Relaxed structures: Cc Cu2GeSe3(010) on P4mm BaTiO3(110)

1 cell of Cu2GeSe3(010) on 2 of BaTiO3(110), with [100] along [1-11]; the film is strained by +2.9% and +1.7% in the plane and −1.6% along its normal. The learned potential PET-MAD placed the film on the substrate, for up to three pairs of terminations. DFT then relaxed up to 6 Å on each side of the interface, with the rest of the substrate held and the rest of the film rigid, and the same atoms of each slab alone.

The interface (14 Ba, 16 Cu, 8 Ge, 42 O, 24 Se and 14 Ti atoms), relaxed in r2SCAN+rVV10:
118
Lattice="4.0379 5.6231 0 -4.0379 5.6231 0 0 0 56" pbc="T T F"
O -2.065 7.019 6.786
O 1.973 7.019 6.786
Ba -0.002 5.618 7.807
Ba -0.002 11.241 7.807
O -0.074 2.929 7.969
O -0.074 8.552 7.969
Ti -1.979 8.215 8.05
Ti 2.059 8.215 8.05
O -2.082 4.353 9.293
O 1.956 4.353 9.293
O -2.053 7.079 9.457
O 1.985 7.079 9.457
Ba 0.016 2.79 10.806
Ti -1.935 5.542 10.763
Ti 2.103 5.542 10.763
O -0.091 5.612 10.761
O 3.947 5.612 10.761
Ba 0.016 8.413 10.806
O -2.063 4.217 12.189
O 1.974 4.217 12.189
O -2.064 7.029 12.189
O 1.974 7.029 12.189
Ti -1.951 2.812 13.594
O -0.085 2.812 13.594
Ba -4.025 5.623 13.594
Ba 0.013 5.623 13.594
Ti -1.951 8.435 13.594
O -0.085 8.435 13.594
O -2.063 4.217 15
O 1.974 4.217 15
O -2.064 7.029 15
O 1.974 7.029 15
Ba 0.013 2.812 16.406
Ti -1.951 5.623 16.406
O -0.085 5.623 16.406
Ti 2.087 5.623 16.406
O 3.953 5.623 16.406
Ba 0.013 8.435 16.406
O -2.063 4.217 17.812
O 1.974 4.217 17.812
O -2.064 7.029 17.812
O 1.974 7.029 17.812
Ti -1.951 2.812 19.218
O -0.085 2.812 19.218
Ba -4.025 5.623 19.218
Ba 0.013 5.623 19.218
Ti -1.951 8.435 19.218
O -0.085 8.435 19.218
O -2.068 7.041 20.625
O 1.968 7.059 20.64
O -2.059 4.235 20.682
O 1.98 4.228 20.678
Ba 0.015 2.834 21.994
Ti -1.937 5.634 22.023
Ti 2.1 5.581 22.048
Ba 0.013 8.456 21.999
O -0.103 5.657 22.062
O 3.94 5.652 22.065
O -2.077 7.114 23.36
O 1.974 7.106 23.449
O -2.096 4.394 23.605
O 1.93 4.409 23.555
Ti -1.95 2.797 24.659
O -0.114 2.922 24.727
Ti -1.942 8.333 24.722
O -0.091 8.538 24.702
Ba -0.014 0.108 25.066
Ba 0.007 5.725 25.092
O -2.087 7.158 26.065
O 1.914 7.366 26.278
Cu 1.859 2.654 27.73
Se -0.2 3.97 27.85
Se -0.116 9.596 27.816
Ge 1.86 8.24 27.875
Cu -0.199 5.457 29.726
Se 1.864 6.704 29.684
Se -2.196 6.771 29.659
Cu -0.136 11.049 29.713
Se -0.194 3.917 31.604
Ge -2.075 8.187 31.566
Cu 1.779 8.17 31.581
Se -0.155 9.615 31.64
Ge -0.068 5.371 33.59
Cu 3.765 5.367 33.572
Se -2.217 6.725 33.575
Se 1.838 6.82 33.57
Cu 1.848 2.616 35.458
Se -0.166 3.937 35.483
Cu 1.85 8.237 35.512
Se -0.164 9.561 35.487
Cu -0.271 5.368 37.399
Se 1.818 6.723 37.395
Se -2.2 6.821 37.401
Ge -0.068 10.995 37.38
Cu 1.746 2.556 39.368
Se -0.181 4.009 39.366
Ge 1.951 8.183 39.386
Se -0.198 9.537 39.37
Cu -0.169 5.426 41.307
Cu 3.867 5.427 41.253
Se -2.183 6.75 41.282
Se 1.852 6.749 41.278
Se -0.201 3.912 43.19
Ge -2.087 8.183 43.175
Cu 1.748 8.179 43.194
Se -0.181 9.632 43.196
Se 1.834 6.805 45.144
Ge -0.068 5.347 45.193
Cu 3.772 5.367 45.19
Se -2.203 6.729 45.168
Cu 1.854 2.582 47.108
Se -0.181 3.914 47.072
Se -0.142 9.515 47.108
Cu 1.853 8.122 47.158
Cu -0.136 5.874 48.411
Ge 3.872 5.797 48.467
Se -2.225 6.845 49.116
Se 1.914 6.824 49.2

The strained slab of Cc Cu2GeSe3(010) alone (16 Cu, 8 Ge and 24 Se atoms), relaxed in r2SCAN+rVV10:
48
Lattice="4.0379 5.6231 0 -4.0379 5.6231 0 0 0 35.84" pbc="T T F"
Se -0.123 9.635 7.126
Se -0.191 4.037 7.206
Cu 1.877 3.059 7.873
Ge 1.853 8.614 7.862
Cu -0.136 10.957 9.137
Cu -0.164 5.413 9.19
Se -2.188 6.732 9.238
Se 1.887 6.695 9.203
Se -0.172 3.913 11.133
Ge -2.075 8.163 11.125
Cu 1.773 8.172 11.107
Se -0.172 9.617 11.152
Ge -0.065 5.368 13.128
Cu 3.769 5.364 13.11
Se -2.213 6.722 13.113
Se 1.841 6.816 13.108
Cu 1.852 2.612 14.996
Se -0.163 3.933 15.021
Cu 1.854 8.233 15.05
Se -0.16 9.557 15.025
Cu -0.268 5.364 16.937
Se 1.821 6.72 16.933
Se -2.196 6.817 16.939
Ge -0.065 10.991 16.918
Cu 1.75 2.552 18.906
Se -0.178 4.005 18.904
Ge 1.954 8.179 18.924
Se -0.194 9.533 18.909
Cu -0.165 5.422 20.845
Cu 3.871 5.423 20.791
Se -2.179 6.746 20.82
Se 1.856 6.745 20.817
Se -0.197 3.908 22.728
Ge -2.084 8.18 22.713
Cu 1.751 8.176 22.733
Se -0.178 9.629 22.734
Ge -0.064 5.343 24.731
Cu 3.776 5.363 24.728
Se -2.2 6.725 24.706
Se 1.838 6.801 24.682
Se -0.177 3.91 26.61
Cu -2.18 8.202 26.646
Se -0.138 9.512 26.646
Cu 1.856 8.118 26.696
Cu -0.132 5.87 27.949
Ge 3.875 5.793 28.005
Se -2.222 6.841 28.654
Se 1.918 6.82 28.738
